Relaxed surfaces of Co2CuTe (P-3m1)

Miller indices refer to the conventional cell with roughly a = 4.0 Å, c = 9.1 Å. A slab's termination, or an adsorbate's site, needn't be the most stable one. Unless it was free, the lattice is the bulk crystal's, which may come from another functional.

A (0001) slab (8 Co, 4 Cu and 4 Te atoms), relaxed in RPBE:
16
Lattice="4.0514 0 0 -2.0257 3.5086 0 0 0 30.4955" pbc="T T F"
Te 2.026 1.17 5.98
Cu 0 2.339 7.094
Co 0 0 8.06
Co 2.026 1.17 8.734
Co 0 2.339 9.687
Co 0 0 10.36
Cu 2.026 1.17 11.327
Te 0 2.339 12.441
Te 2.026 1.17 18.054
Cu 0 2.339 19.168
Co 0 0 20.135
Co 2.026 1.17 20.809
Co 0 2.339 21.762
Co 0 0 22.436
Cu 2.026 1.17 23.402
Te 0 2.339 24.515

A (0001) slab with H added as an adsorbate (24 Co, 12 Cu, 1 H and 12 Te atoms, net moment 3.2 μB), relaxed in RPBE with the first 24 atoms held:
49
Lattice="0 7.0172 0 -6.0771 3.5086 0 0 0 30.4955" pbc="T T F"
Te -2.026 1.17 4.73
Te -4.051 4.678 4.73
Te 0 4.678 4.73
Cu -4.051 2.339 5.844
Cu 0 2.339 5.844
Cu -2.026 5.848 5.844
Co 0 0 6.81
Co -2.026 3.509 6.81
Co -4.051 7.017 6.81
Co -2.026 1.17 7.484
Co -4.051 4.678 7.484
Co 0 4.678 7.484
Co -4.051 2.339 8.437
Co 0 2.339 8.437
Co -2.026 5.848 8.437
Co 0 0 9.11
Co -2.026 3.509 9.11
Co -4.051 7.017 9.11
Cu -2.026 1.17 10.077
Cu -4.051 4.678 10.077
Cu 0 4.678 10.077
Te -4.051 2.339 11.191
Te 0 2.339 11.191
Te -2.026 5.848 11.191
Te -1.995 1.152 16.61
Te -4.115 4.66 16.609
Te -0.016 4.742 16.609
Co -0.017 0.01 17.778
Cu -3.92 2.263 18.024
Cu -0.016 2.519 18.023
Cu -2.19 5.771 18.023
Co -1.926 1.112 19.218
Co -4.183 4.621 19.218
Co -0.016 4.821 19.218
Co -2.042 3.518 19.496
Co -4.067 7.026 19.496
Co -0.015 0.009 20.165
Co -3.892 2.247 20.568
Co -0.015 2.552 20.568
Co -2.218 5.754 20.568
H -0.032 0.019 21.739
Cu -1.719 0.993 21.766
Cu -4.389 4.502 21.766
Cu -0.016 5.059 21.766
Co -2.043 3.518 21.922
Co -4.068 7.027 21.922
Te -3.881 2.24 23.293
Te -0.017 2.57 23.295
Te -2.234 5.747 23.295

A (0001) slab with H added as an adsorbate (24 Co, 12 Cu, 1 H and 12 Te atoms, net moment 3 μB), relaxed in RPBE with the first 24 atoms held:
49
Lattice="0 7.0172 0 -6.0771 3.5086 0 0 0 30.4955" pbc="T T F"
Te -2.026 1.17 4.73
Te -4.051 4.678 4.73
Te 0 4.678 4.73
Cu -4.051 2.339 5.844
Cu 0 2.339 5.844
Cu -2.026 5.848 5.844
Co 0 0 6.81
Co -2.026 3.509 6.81
Co -4.051 7.017 6.81
Co -2.026 1.17 7.484
Co -4.051 4.678 7.484
Co 0 4.678 7.484
Co -4.051 2.339 8.437
Co 0 2.339 8.437
Co -2.026 5.848 8.437
Co 0 0 9.11
Co -2.026 3.509 9.11
Co -4.051 7.017 9.11
Cu -2.026 1.17 10.077
Cu -4.051 4.678 10.077
Cu 0 4.678 10.077
Te -4.051 2.339 11.191
Te 0 2.339 11.191
Te -2.026 5.848 11.191
Te -4.108 4.303 16.598
Te 0 4.371 16.627
Te -1.969 7.812 16.598
Co 0 6.666 17.784
Cu -2.173 5.403 18.031
Cu -3.904 8.912 18.031
Cu 0 2.157 18.075
Co -4.155 4.255 19.187
Co 0 4.447 19.236
Co -1.922 7.764 19.187
Co -2.028 3.156 19.562
Co -4.049 6.664 19.562
Co 0 6.646 20.152
Co 0 2.189 20.648
Co -2.168 5.426 20.577
Co -3.909 8.934 20.577
H 0 0.634 21.444
Cu -4.284 4.218 21.719
Cu -1.793 7.727 21.719
Cu 0 4.688 21.77
Co -2.023 3.215 21.993
Co -4.055 6.724 21.993
Te -2.126 5.517 23.28
Te -3.951 9.026 23.28
Te 0 2.336 23.385

A (0001) slab (24 Co, 12 Cu and 12 Te atoms, net moment 2.2 μB), relaxed in RPBE with the first 24 atoms held:
48
Lattice="0 7.0172 0 -6.0771 3.5086 0 0 0 30.4955" pbc="T T F"
Te -2.026 1.17 4.73
Te -4.051 4.678 4.73
Te 0 4.678 4.73
Cu -4.051 2.339 5.844
Cu 0 2.339 5.844
Cu -2.026 5.848 5.844
Co 0 0 6.81
Co -2.026 3.509 6.81
Co -4.051 7.017 6.81
Co -2.026 1.17 7.484
Co -4.051 4.678 7.484
Co 0 4.678 7.484
Co -4.051 2.339 8.437
Co 0 2.339 8.437
Co -2.026 5.848 8.437
Co 0 0 9.11
Co -2.026 3.509 9.11
Co -4.051 7.017 9.11
Cu -2.026 1.17 10.077
Cu -4.051 4.678 10.077
Cu 0 4.678 10.077
Te -4.051 2.339 11.191
Te 0 2.339 11.191
Te -2.026 5.848 11.191
Te -4.113 4.206 16.575
Te 0 4.307 16.576
Te -1.964 7.715 16.575
Co 0 6.576 17.83
Cu 0 2.089 17.985
Cu -2.188 5.311 17.979
Cu -3.889 8.82 17.979
Co -4.174 4.165 19.196
Co 0 4.384 19.2
Co -1.903 7.674 19.196
Co -2.027 3.068 19.482
Co -4.05 6.576 19.482
Co 0 6.585 20.201
Co 0 2.061 20.535
Co -2.155 5.335 20.53
Co -3.922 8.844 20.53
Cu -4.336 4.087 21.734
Cu 0 4.575 21.742
Cu -1.741 7.596 21.734
Co -2.027 3.083 21.901
Co -4.05 6.591 21.901
Te 0 2.031 23.225
Te -2.121 5.369 23.226
Te -3.956 8.878 23.226

A (0001) slab with CO added as an adsorbate (1 C, 24 Co, 12 Cu, 1 O and 12 Te atoms, net moment 0.1 μB), relaxed in RPBE with the first 24 atoms held:
50
Lattice="0 7.0172 0 -6.0771 3.5086 0 0 0 30.4955" pbc="T T F"
Te -2.026 1.17 4.73
Te -4.051 4.678 4.73
Te 0 4.678 4.73
Cu -4.051 2.339 5.844
Cu 0 2.339 5.844
Cu -2.026 5.848 5.844
Co 0 0 6.81
Co -2.026 3.509 6.81
Co -4.051 7.017 6.81
Co -2.026 1.17 7.484
Co -4.051 4.678 7.484
Co 0 4.678 7.484
Co -4.051 2.339 8.437
Co 0 2.339 8.437
Co -2.026 5.848 8.437
Co 0 0 9.11
Co -2.026 3.509 9.11
Co -4.051 7.017 9.11
Cu -2.026 1.17 10.077
Cu -4.051 4.678 10.077
Cu 0 4.678 10.077
Te -4.051 2.339 11.191
Te 0 2.339 11.191
Te -2.026 5.848 11.191
Te -2.024 1.169 16.781
Te -4.051 4.678 16.781
Te 0 4.677 16.781
Cu -4.051 2.339 17.884
Cu -6.076 5.847 17.887
Cu -2.025 5.847 17.887
Co -6.075 3.507 18.849
Co -2.026 3.507 18.849
Co -4.05 7.018 18.849
Co -2.024 1.168 19.534
Co -4.05 4.679 19.534
Co 0 4.677 19.534
Co -4.05 2.339 20.468
Co -6.076 5.847 20.474
Co -2.025 5.847 20.474
Co -6.075 3.507 21.157
Co -2.026 3.507 21.157
Co -4.05 7.018 21.157
Cu -2.023 1.168 22.12
Cu -4.05 4.68 22.12
Cu -0.001 4.677 22.12
Te -4.05 2.338 23.221
Te -6.076 5.847 23.227
Te -2.025 5.847 23.227
O -3.699 2.136 27.776
C -4.616 2.665 28.198

A (0001) slab (24 Co, 12 Cu and 12 Te atoms, net moment 0.1 μB), relaxed in RPBE with the first 24 atoms held:
48
Lattice="0 7.0172 0 -6.0771 3.5086 0 0 0 30.4955" pbc="T T F"
Te -2.026 1.17 4.73
Te -4.051 4.678 4.73
Te 0 4.678 4.73
Cu -4.051 2.339 5.844
Cu 0 2.339 5.844
Cu -2.026 5.848 5.844
Co 0 0 6.81
Co -2.026 3.509 6.81
Co -4.051 7.017 6.81
Co -2.026 1.17 7.484
Co -4.051 4.678 7.484
Co 0 4.678 7.484
Co -4.051 2.339 8.437
Co 0 2.339 8.437
Co -2.026 5.848 8.437
Co 0 0 9.11
Co -2.026 3.509 9.11
Co -4.051 7.017 9.11
Cu -2.026 1.17 10.077
Cu -4.051 4.678 10.077
Cu 0 4.678 10.077
Te -4.051 2.339 11.191
Te 0 2.339 11.191
Te -2.026 5.848 11.191
Te -2.024 1.169 16.781
Te -4.051 4.678 16.781
Te 0 4.677 16.781
Cu -4.051 2.339 17.884
Cu -6.076 5.847 17.887
Cu -2.025 5.847 17.887
Co -6.075 3.507 18.849
Co -2.026 3.507 18.849
Co -4.05 7.018 18.849
Co -2.024 1.168 19.534
Co -4.05 4.679 19.534
Co 0 4.677 19.534
Co -4.05 2.339 20.468
Co -6.076 5.847 20.474
Co -2.025 5.847 20.474
Co -6.075 3.507 21.157
Co -2.026 3.507 21.157
Co -4.05 7.018 21.157
Cu -2.023 1.168 22.12
Cu -4.05 4.68 22.12
Cu -0.001 4.677 22.12
Te -4.05 2.338 23.221
Te -6.076 5.847 23.227
Te -2.025 5.847 23.227

A (0001) slab with CO added as an adsorbate (1 C, 24 Co, 12 Cu, 1 O and 12 Te atoms, net moment 3.7 μB), relaxed in RPBE with the first 24 atoms held:
50
Lattice="0 7.0172 0 -6.0771 3.5086 0 0 0 30.4955" pbc="T T F"
Te -2.026 1.17 4.73
Te -4.051 4.678 4.73
Te 0 4.678 4.73
Cu -4.051 2.339 5.844
Cu 0 2.339 5.844
Cu -2.026 5.848 5.844
Co 0 0 6.81
Co -2.026 3.509 6.81
Co -4.051 7.017 6.81
Co -2.026 1.17 7.484
Co -4.051 4.678 7.484
Co 0 4.678 7.484
Co -4.051 2.339 8.437
Co 0 2.339 8.437
Co -2.026 5.848 8.437
Co 0 0 9.11
Co -2.026 3.509 9.11
Co -4.051 7.017 9.11
Cu -2.026 1.17 10.077
Cu -4.051 4.678 10.077
Cu 0 4.678 10.077
Te -4.051 2.339 11.191
Te 0 2.339 11.191
Te -2.026 5.848 11.191
Te -4.111 4.211 16.572
Te -0.041 4.405 16.572
Te -1.908 7.801 16.572
Cu -2.257 5.446 17.938
Cu -5.976 5.69 17.938
Cu -3.904 8.79 17.938
Co -6.071 10.15 17.991
Co -2.02 3.133 19.199
Co -4.197 4.234 19.206
Co -1.885 7.714 19.206
Co -6.054 7.976 19.206
Co -4.046 6.642 19.886
Co -0.2 2.034 20.457
Co -1.977 5.259 20.457
Co -3.882 9.124 20.457
Co -6.071 10.15 20.455
Co -2.02 3.133 21.717
Cu -4.19 4.586 21.653
Cu -2.193 7.545 21.653
Cu -5.754 7.795 21.653
Te -0.167 1.885 23.144
Te -1.866 5.362 23.144
Te -4.027 9.17 23.144
Co -4.046 6.642 23.297
C -4.046 6.642 25.029
O -4.046 6.64 26.194
